Relaxed structures: amorphous In49Sn37Si14 oxide

A learned potential made each cell by melting and quenching, and DFT then relaxed it at 0 K.

A cell of the glass, with its volume free (In18O65Si5Sn14), relaxed in r2SCAN+rVV10:
102
Lattice="10.8939 0 0 0 10.8939 0 0 0 10.8939" pbc="T T T"
O 5.895 8.555 0.098
Sn 3.679 0.824 0.231
O 9.731 1.381 0.171
O 1.711 1.515 0.209
O 10.031 4.131 0.269
O 2.766 7.243 0.293
O 8.262 9.575 0.305
O 7.912 6.55 0.422
O 7.356 3.521 0.616
Si 6.607 10.087 0.561
O 2.967 4.696 0.713
Si 3.805 6.103 0.777
O 7.313 0.749 1.063
O 3.222 9.777 1.067
Sn 6.601 5.353 1.279
O 10.671 7.132 1.348
Sn 6.043 2.225 1.535
In 1.3 8.726 1.509
In 9.283 0.487 1.917
O 0.98 3.731 2.017
O 4.68 6.759 2.044
O 4.18 1.47 2.061
O 6.034 9.911 2.11
O 5.258 4.001 2.222
In 3.042 3.309 2.354
Sn 4.456 8.792 2.657
O 10.785 9.988 2.668
O 9.712 5.17 2.812
Si 10.136 6.73 2.844
O 9.623 2.477 2.926
Si 10.626 3.784 3.036
O 2.583 8.203 3.116
O 7.065 5.558 3.208
O 9.006 7.794 3.48
O 6.548 1.95 3.563
O 2.188 2.1 3.838
O 8.477 10.89 3.804
O 3.245 4.911 3.868
O 0.398 6.889 4.007
O 4.223 10.319 3.978
In 6.283 10.738 4.176
In 5.551 4.305 4.316
O 6.04 8.568 4.255
Sn 7.238 7.061 4.505
Sn 9.948 9.589 4.472
In 8.397 2.168 4.564
O 0.135 3.926 4.631
In 2.484 6.716 4.552
In 2.561 0.333 4.699
In 2.429 3.612 5.324
O 0.918 9.934 5.272
O 5.614 6.108 5.392
O 4.476 3.035 5.56
O 7.376 3.659 5.667
In 10.555 5.849 5.756
O 8.503 6.277 5.777
O 9.493 1.235 6.098
O 8.937 9.327 6.122
O 3.052 7.788 6.221
O 6.652 0.452 6.254
O 1.706 5.333 6.331
O 1.657 2.12 6.485
O 3.202 10.64 6.673
In 6.056 2.434 6.836
In 10.645 2.659 7.019
O 0.393 7.531 6.974
Sn 1.68 9.231 7.039
O 9.763 4.471 7.086
In 4.814 6.907 7.119
Sn 7.788 5.024 7.309
Sn 8.421 10.876 7.358
O 6.828 6.722 7.802
Sn 2.729 1.328 7.974
O 6.051 4.154 7.991
O 1.008 0.154 8.085
O 4.709 1.584 8.109
Sn 1.72 6.426 8.113
In 5.367 10.531 8.216
O 7.976 1.876 8.412
O 3.595 5.801 8.442
O 4.888 8.531 8.411
O 7.243 9.718 8.478
O 2.034 8.327 8.808
O 2.571 3.112 9.012
O 9.637 10.421 8.982
O 10.726 2.511 9.092
In 4.47 4.039 9.347
O 8.445 4.843 9.252
O 3.193 10.791 9.425
In 7.013 7.77 9.49
O 0.642 5.615 9.582
O 9.35 7.795 9.555
Sn 0.305 0.642 9.901
Sn 8.763 2.921 10.023
In 3.715 8.737 10.08
Si 9.499 9.294 10.158
Sn 9.709 5.99 10.488
O 5.523 10.885 10.467
In 1.172 3.709 10.61
O 5.146 5.69 10.725
O 4.791 2.543 10.763
O 0.076 9.65 10.864

A cell of the glass, with its volume free (In18O63Si5Sn13), relaxed in r2SCAN+rVV10:
99
Lattice="10.8786 0 0 0 10.8786 0 0 0 10.8786" pbc="T T T"
O 3.39 5.933 0.041
In 9.679 4.948 0.146
O 0.145 8.552 0.26
Si 6.43 4.017 0.686
Sn 1.647 5.112 0.66
O 6.057 2.409 0.795
O 0.429 3.502 0.849
O 4.068 8.88 0.755
In 4.67 0.821 0.867
O 9.9 1.12 0.929
O 8.047 3.799 0.91
In 4.955 6.929 0.976
Sn 7.955 1.566 1.173
Si 7.59 9.256 1.268
O 1.697 10.467 1.412
O 6.864 10.721 1.457
In 1.125 1.682 1.582
O 3.252 2.338 1.598
O 10.814 5.898 1.704
O 5.536 4.768 1.849
O 6.709 7.972 1.932
In 10.671 7.861 2.227
O 8.956 9.244 2.162
O 2.701 4.951 2.483
Sn 3.054 9.395 2.47
O 1.924 7.723 2.678
O 4.432 10.793 2.717
Sn 4.128 3.578 2.95
O 4.429 7.396 3.037
O 8.306 1.552 3.096
In 9.636 10.818 3.434
O 0.446 1.23 3.544
O 10.859 9.172 3.835
O 5.359 2.354 3.865
Sn 2.825 6.412 3.92
Sn 6.27 7.639 3.935
O 10.091 6.268 4.425
O 2.727 10.017 4.444
In 4.116 0.732 4.717
O 2.735 2.433 4.659
O 4.285 5.047 4.665
O 7.178 6.034 4.746
In 7.215 1.557 4.817
O 7.723 8.719 4.82
O 1.552 5.089 4.915
O 10.404 3.481 5.198
Si 10.832 5.086 5.232
O 8.999 0.383 5.406
Sn 0.856 1.947 5.354
Sn 1.159 9.2 5.386
O 5.92 0.118 5.479
O 5.175 7.911 5.548
O 7.614 3.362 5.65
O 2.284 7.547 5.599
In 8.931 7.268 5.838
In 3.034 4.02 6.11
Sn 6.295 4.843 6.058
O 0.85 0.142 6.308
O 10.398 8.698 6.529
O 5.011 3.37 6.596
In 6.507 9.307 6.564
O 10.424 5.41 6.817
O 1.525 2.908 7.148
In 3.774 7.424 7.097
Sn 9.791 10.596 7.136
O 3.858 1.158 7.2
In 9.049 3.522 7.179
O 7.621 4.98 7.614
O 2.765 5.544 7.61
O 5.294 5.93 7.636
O 7.824 7.75 7.592
O 9.835 1.645 7.683
Si 5.061 2.135 7.676
O 4.773 9.126 7.731
O 6.579 1.631 7.842
O 7.873 10.354 7.962
In 0.861 4.805 8.404
In 2.595 1.846 8.901
Sn 6.945 6.421 8.879
Si 7.092 0.514 8.951
O 10.492 9.971 8.965
O 4.564 2.776 9.088
O 2.507 8.747 9.119
O 9.899 3.798 9.169
In 4.07 4.856 9.26
O 2.236 3.811 9.738
In 9.53 8.254 9.715
Sn 4.411 9.314 9.653
In 10.099 1.812 9.779
O 5.854 10.796 9.777
O 5.529 7.509 9.884
O 8.027 1.35 9.977
O 0.513 5.978 10.041
O 1.087 1.061 10.063
O 8.551 6.445 10.071
O 3.392 0.189 10.162
O 6.105 4.861 10.206
Sn 1.354 9.903 10.296
O 7.871 9.057 10.596

A cell of the glass, with its volume free (In18O65Si5Sn14), relaxed in r2SCAN+rVV10:
102
Lattice="11.0003 0 0 0 11.0003 0 0 0 11.0003" pbc="T T T"
O 1.082 6.786 0.049
In 3.874 6.065 0.087
O 5.979 6.623 0.07
O 8.274 0.329 0.354
Sn 10.677 3.38 0.407
In 10.322 10.905 0.549
O 1.384 10.648 0.595
O 8.621 3.159 0.658
O 6.222 9.225 0.652
Sn 5.028 10.812 0.899
O 1.054 2.246 1.264
O 6.036 1.474 1.398
O 3.552 1.641 1.509
O 3.307 4.802 1.665
O 10.46 4.864 1.668
In 4.951 3.34 1.776
O 1.944 8.197 1.94
In 6.348 7.499 1.99
In 8.322 4.731 2.1
In 0.42 6.631 2.129
O 8.379 6.846 2.104
In 7.898 1.169 2.262
O 3.988 9.893 2.296
O 9.78 0.334 2.569
O 6.263 5.292 2.638
O 4.307 7.262 2.675
Si 3.29 8.543 2.797
Sn 2.224 1.738 3.03
O 7.81 2.936 3.337
O 10.552 7.92 3.528
O 7.335 8.73 3.529
In 3.268 5.368 3.602
O 1.12 0.218 3.659
O 6.711 0.184 3.815
O 5.086 3.402 3.901
Si 10.558 0.549 4.015
O 2.188 3.449 3.995
O 9.004 5.124 4.116
O 1.333 5.984 4.083
Sn 8.752 7.235 4.119
O 3.689 0.799 4.215
O 2.726 8.637 4.313
O 10.487 2.166 4.357
Si 6.656 9.756 4.585
In 5.544 1.6 4.746
Sn 6.174 5.031 4.651
Sn 8.932 3.262 5.009
O 5.156 9.428 5.136
O 9.86 10.588 5.098
O 6.967 6.801 5.224
O 4.379 5.6 5.36
In 0.712 7.612 5.398
Sn 3.021 10.294 5.4
In 1.081 4.333 5.552
O 7.851 1.691 5.84
O 9.641 7.196 5.949
O 7.469 9.634 6.025
O 7.385 4.274 6.108
O 1.882 0.897 6.192
O 1.381 9.347 6.268
O 10.194 4.082 6.496
O 5.039 1.986 6.681
In 5.96 8.029 6.73
Sn 8.759 0.004 6.768
O 1.404 6.117 6.878
O 2.413 3.639 7.024
O 10.404 1.075 7.216
In 8.702 5.885 7.274
O 3.71 10.667 7.329
In 3.61 5.503 7.368
Sn 3.171 1.828 7.47
In 6.851 2.682 7.517
O 4.037 7.629 7.452
Sn 0.838 10.689 7.63
O 10.046 9.629 7.99
O 7.092 6.878 8.148
In 10.652 2.793 8.248
O 5.288 4.278 8.2
O 7.787 0.71 8.35
O 8.586 3.361 8.636
O 5.795 9.261 8.602
O 1.549 1.266 8.766
O 10.079 6.998 8.765
Sn 3.803 9.245 8.763
In 0.966 6.039 9.046
O 1.768 9.323 8.955
Si 9.787 8.549 9.227
O 2.949 5.551 9.325
O 3.66 2.529 9.376
Si 5.036 3.405 9.545
O 6.228 2.291 9.617
O 0.286 4.154 9.666
O 8.349 8.829 9.812
Sn 6.627 8.03 9.88
Sn 8.159 1.826 10.023
O 10.276 1.681 10.213
O 3.931 10.84 10.257
O 3.577 8.153 10.54
O 10.648 9.025 10.555
In 2.385 1.311 10.713
O 5.093 4.205 10.923
Sn 1.67 8.749 10.972

A cell of the glass, with its volume free (In18O65Si5Sn14), relaxed in r2SCAN+rVV10:
102
Lattice="10.9435 0 0 0 10.9435 0 0 0 10.9435" pbc="T T T"
O 1.207 4.99 0.25
Sn 1.274 8.341 0.337
O 10.239 3.545 0.437
Sn 8.438 2.761 0.571
O 2.027 1.584 0.928
O 9.351 1.018 0.965
O 7.344 9.935 0.954
O 4.592 10.774 0.988
O 3.008 7.412 1.072
In 6.465 5.941 1.216
Sn 0.357 0.509 1.324
O 8.296 6.917 1.254
O 0.397 7.093 1.709
O 1.607 9.838 1.736
O 9.648 9.323 1.842
O 3.164 4.819 2.006
In 0.697 4.984 2.363
In 4.986 9.38 2.385
O 7.717 2.425 2.499
O 5.04 2.514 2.457
O 5.347 7.279 2.467
In 8.387 10.905 2.619
Sn 9.631 7.487 2.726
In 3.047 2.696 2.925
Sn 3.322 6.638 2.898
O 6.446 4.769 2.97
Si 6.353 3.123 3.125
O 10.615 0.507 3.223
O 0.971 3.14 3.292
O 9.888 5.518 3.392
O 6.582 10.066 3.465
O 3.313 8.76 3.804
In 1.382 9.771 3.823
O 2.33 0.882 3.918
O 1.666 6.138 3.966
In 6.396 6.535 4.27
O 8.267 7.394 4.296
O 10.718 8.404 4.274
Sn 0.622 1.668 4.697
O 6.442 2.831 4.759
O 3.33 3.791 4.767
O 4.189 6.374 4.771
O 8.368 10.675 4.841
O 5.814 8.451 5.11
Si 6.816 9.822 5.138
In 9.811 6.085 5.381
O 9.824 2.389 5.491
In 7.905 1.664 5.615
O 0.59 10.637 5.613
O 5.865 0.093 5.708
Sn 2.372 5.362 5.697
Sn 3.96 8.227 5.718
O 6.309 5.416 5.993
In 9.772 9.369 5.954
In 4.94 3.688 6.076
O 0.496 5.191 6.515
O 8.731 4.62 6.635
O 2.392 7.291 6.575
O 7.607 9.158 6.559
O 1.237 2.19 6.719
O 9.787 7.501 6.915
O 3.579 9.883 6.991
O 4.19 1.993 7.062
Si 7.276 5.013 7.231
In 10.427 3.421 7.317
O 3.31 4.571 7.312
O 9.77 0.041 7.512
Sn 5.128 0.317 7.547
In 0.943 0.081 7.649
O 7.309 1.159 7.555
O 4.798 7.592 7.666
O 6.412 3.789 7.866
Sn 6.729 8.177 8.093
O 1.109 9.02 8.08
Sn 2.691 2.836 8.211
O 7.408 6.246 8.28
In 0.308 7.037 8.255
Si 8.702 0.902 8.403
Sn 3.02 8.424 8.435
O 9.334 2.339 8.792
O 5.809 9.815 8.788
O 2.135 1.026 9.004
O 0.916 3.471 9.014
O 10.224 5.274 9.258
O 4.693 1.017 9.482
O 2.1 6.926 9.491
O 8.284 10.907 9.635
In 5.733 3.701 9.839
O 7.832 8.207 9.758
O 3.645 3.542 9.869
Si 0.177 4.255 10.214
In 8.712 6.341 10.188
O 10.402 7.845 10.199
O 2.834 9.417 10.191
In 6.277 0.082 10.559
O 5.231 5.668 10.56
O 0.087 10.278 10.625
Sn 3.142 0.418 10.661
O 6.789 2.114 10.666
In 3.186 5.471 10.819
Sn 9.1 9.457 10.797
O 7.649 4.564 10.892
